Relaxed structures: Pt on InGaAs2(001)

The contact is strained to fit the semiconductor's face, in one or more orientations, and the learned potential PET-MAD chose the terminations. DFT then relaxed each cell, with the semiconductor's middle held.

A periodic cell with two interfaces (As32Ga17In16Pt61), relaxed in r2SCAN:
126
Lattice="8.3083 0 0 0 8.3083 0 2.6078 0.6656 36.4524" pbc="T T T"
As 2.077 0 0
As 6.231 0 0
As 2.077 4.154 0
As 6.231 4.154 0
In 2.077 2.077 1.597
In 6.231 2.077 1.597
In 2.077 6.231 1.597
In 6.231 6.231 1.597
As 4.154 2.077 3.195
As 8.308 2.077 3.195
As 4.154 6.231 3.195
As 8.308 6.231 3.195
Ga 4.154 4.154 4.557
Ga 8.308 4.154 4.557
Ga 4.154 8.308 4.557
Ga 8.308 8.308 4.557
As 6.226 4.109 5.901
As 6.267 8.345 5.91
As 2.049 8.406 5.916
As 2.082 4.141 5.998
In 6.07 6.226 7.422
In 2.31 6.353 7.531
In 6.405 2.08 7.598
In 2.013 2.044 7.779
As 4.186 0.885 9.094
As 8.617 4.237 9.181
As 3.84 4.198 9.302
Pt 4.307 6.745 9.312
Pt 8.188 1.88 9.593
Pt 6.754 5.504 9.91
Pt 1.872 8.286 9.947
As 7.689 7.777 10.057
Pt 5.707 2.917 10.182
Pt 2.066 5.561 10.245
Pt 4.066 1.018 11.549
Ga 1.633 1.855 11.669
Pt 8.691 4.068 11.734
Pt 3.475 3.74 11.782
Pt 5.953 7.23 11.906
Pt 8.819 6.918 12.014
Ga 6.538 1.437 12.058
Ga 3.327 6.878 12.06
Ga 6.101 4.415 12.199
Pt 2.014 8.521 13.634
Pt 4.768 2.788 13.933
Pt 1.946 2.941 13.942
Pt 7.5 2.857 13.877
Pt 4.705 5.619 13.858
Pt 1.998 5.654 13.943
Pt 7.569 8.435 13.94
Pt 7.518 5.617 14.001
Pt 4.741 8.384 14.076
Pt 3.325 1.482 15.921
Pt 6.164 1.515 15.942
Pt 8.933 1.51 15.903
Pt 8.97 7.078 15.913
Pt 3.379 4.271 15.954
Pt 6.13 4.258 15.951
Pt 8.918 4.282 15.982
Pt 3.361 7.013 15.98
Pt 6.159 7.002 15.973
Pt 4.76 2.878 17.933
Pt 7.548 5.644 17.945
Pt 4.751 8.42 17.906
Pt 7.561 8.432 17.901
Pt 1.997 2.896 17.956
Pt 7.55 2.887 17.97
Pt 4.767 5.617 18.012
Pt 2.011 5.653 17.993
Pt 1.986 8.443 17.974
Pt 6.133 1.531 19.893
Pt 6.151 7.029 19.872
Pt 3.355 1.545 19.971
Pt 8.957 1.538 19.988
Pt 3.375 4.207 20.035
Pt 6.191 4.244 19.992
Pt 8.969 4.305 20.019
Pt 3.32 7.033 19.967
Pt 8.922 7.034 19.964
Pt 4.831 5.64 21.836
Pt 4.753 8.41 21.829
Pt 7.421 8.386 21.816
Pt 7.599 2.951 21.941
Pt 1.922 5.66 22.103
Pt 1.871 8.511 22.125
Pt 7.514 5.66 22.224
Pt 4.925 2.918 22.294
Pt 1.997 2.974 22.351
As 3.532 1.362 23.553
Ga 3.63 4.551 23.745
Pt 8.347 1.286 24.023
As 7.055 7.31 24.025
As 2.148 7.069 24.073
Pt 4.628 6.968 24.236
As 6.478 2.873 24.353
In 8.638 4.592 24.521
Pt 2.335 2.908 25.162
Pt 8.776 7.069 25.921
Pt 4.868 2.828 26.378
In 4.819 5.493 26.45
In 4.686 8.492 26.403
In 8.734 1.537 26.601
As 2.421 6.949 27.586
As 2.757 2.809 27.673
As 6.941 6.919 27.683
As 6.767 2.71 27.901
Ga 2.548 0.63 29.108
Ga 2.573 4.919 29.089
Ga 6.708 0.63 29.25
Ga 6.876 4.872 29.181
As 4.604 0.643 30.529
As 8.822 0.673 30.549
As 4.7 4.845 30.461
As 8.899 4.82 30.561
In 4.685 2.743 32.13
In 8.839 2.743 32.13
In 4.685 6.897 32.13
In 8.839 6.897 32.13
As 2.608 2.743 33.727
As 6.762 2.743 33.727
As 2.608 6.897 33.727
As 6.762 6.897 33.727
Ga 2.608 0.666 35.09
Ga 6.762 0.666 35.09
Ga 2.608 4.82 35.09
Ga 6.762 4.82 35.09

A periodic cell with two interfaces (As32Ga17In16Pt61), relaxed in r2SCAN:
126
Lattice="8.3083 0 0 0 8.3083 0 -2.9673 0.1751 36.767" pbc="T T T"
As 2.077 0 0
As 6.231 0 0
As 2.077 4.154 0
As 6.231 4.154 0
In 2.077 2.077 1.597
In 6.231 2.077 1.597
In 2.077 6.231 1.597
In 6.231 6.231 1.597
As 0 2.077 3.195
As 4.154 2.077 3.195
As 0 6.231 3.195
As 4.154 6.231 3.195
Ga 0 4.154 4.557
Ga 4.154 4.154 4.557
Ga 0 8.308 4.557
Ga 4.154 8.308 4.557
As 6.231 4.241 5.944
As 2.069 8.172 5.933
As 6.244 8.266 5.871
As 2.075 4.004 5.968
In 6.374 2.076 7.399
In 1.847 1.857 7.647
In 1.983 6.038 7.637
In 6.46 6.299 7.681
As 3.918 3.456 9.132
As -0.088 4.262 9.171
Pt -0.206 1.843 9.418
As -0.013 7.716 9.423
As 4.756 7.539 9.451
Pt 5.282 1.56 9.791
Pt 2.373 7.255 9.94
Pt 2.499 1.722 10.298
Ga 2.472 4.926 10.699
Ga 6.498 5.233 10.694
Pt 4.627 3.779 11.547
Pt 0.432 3.839 11.591
Pt 0.166 6.74 11.647
Pt 4.502 6.624 11.704
Ga 0.317 1.138 11.871
Ga 4.466 0.991 12.038
Pt 6.619 2.382 12.908
Pt 2.327 8.052 12.861
Pt 2.473 2.486 13.003
Pt 6.516 7.976 13.099
Pt 6.573 5.211 13.162
Pt 2.382 5.255 13.17
Pt 0.326 1.04 14.401
Pt 0.309 3.825 14.372
Pt 4.521 3.833 14.352
Pt 4.467 1.051 14.48
Pt 0.289 6.593 14.458
Pt 4.428 6.588 14.47
Pt 2.394 2.47 15.714
Pt 6.556 2.458 15.701
Pt 2.356 7.985 15.753
Pt 2.375 5.237 15.861
Pt 6.514 5.233 15.868
Pt 6.494 7.986 15.864
Pt 0.304 1.092 17.124
Pt 0.306 3.863 17.09
Pt 4.437 3.851 17.073
Pt 4.423 1.087 17.192
Pt 4.398 6.639 17.235
Pt 0.27 6.658 17.184
Pt 2.356 2.529 18.42
Pt 6.545 2.523 18.4
Pt 6.514 5.275 18.538
Pt 2.316 5.283 18.552
Pt 6.455 8.044 18.613
Pt 2.351 8.071 18.598
Pt 0.271 1.153 19.827
Pt 4.438 3.949 19.788
Pt 4.474 1.15 19.929
Pt 0.28 3.913 19.855
Pt 0.24 6.729 19.879
Pt 4.29 6.699 20.016
Pt 2.446 2.542 21.098
Pt 6.492 2.615 21.09
Pt 6.513 5.391 21.236
Pt 2.164 5.391 21.304
Pt -1.35 8.174 21.66
Pt 1.672 8.183 21.771
As 4.392 8.095 21.973
Ga 4.338 4.622 22.202
Pt 0.53 3.471 22.75
Pt 4.354 2.133 23.052
Pt 0.065 6.238 23.093
As -1.404 1.91 23.334
As 1.949 1.57 23.441
Pt 5.561 6.551 23.595
Pt 2.732 6.664 23.726
Pt -1.575 4.213 24.354
As 1.51 4.737 24.582
Pt 4.08 4.385 24.681
Pt -0.87 8.366 24.811
In 4.703 0.296 25.16
Pt 1.816 0.323 25.605
In -1.048 6.109 26.224
In -1.171 2.435 26.292
Pt 3.714 6.454 26.342
In 3.38 2.685 26.515
Pt 1.107 4.49 27.07
As 1.62 6.904 27.414
As 1.088 1.879 27.525
As 5.361 6.329 28.095
As 5.33 2.223 28.203
Ga 1.237 8.44 29.414
Ga 1.134 4.344 29.468
Ga 5.295 4.326 29.499
Ga 5.368 8.39 29.452
As -0.845 0.163 30.804
As 3.285 0.173 30.824
As -0.918 4.326 30.848
As 3.201 4.328 30.84
In -0.89 2.252 32.444
In 3.264 2.252 32.444
In -0.89 6.406 32.444
In 3.264 6.406 32.444
As 1.187 2.252 34.042
As 5.341 2.252 34.042
As 1.187 6.406 34.042
As 5.341 6.406 34.042
Ga 1.187 0.175 35.404
Ga 5.341 0.175 35.404
Ga 1.187 4.329 35.404
Ga 5.341 4.329 35.404
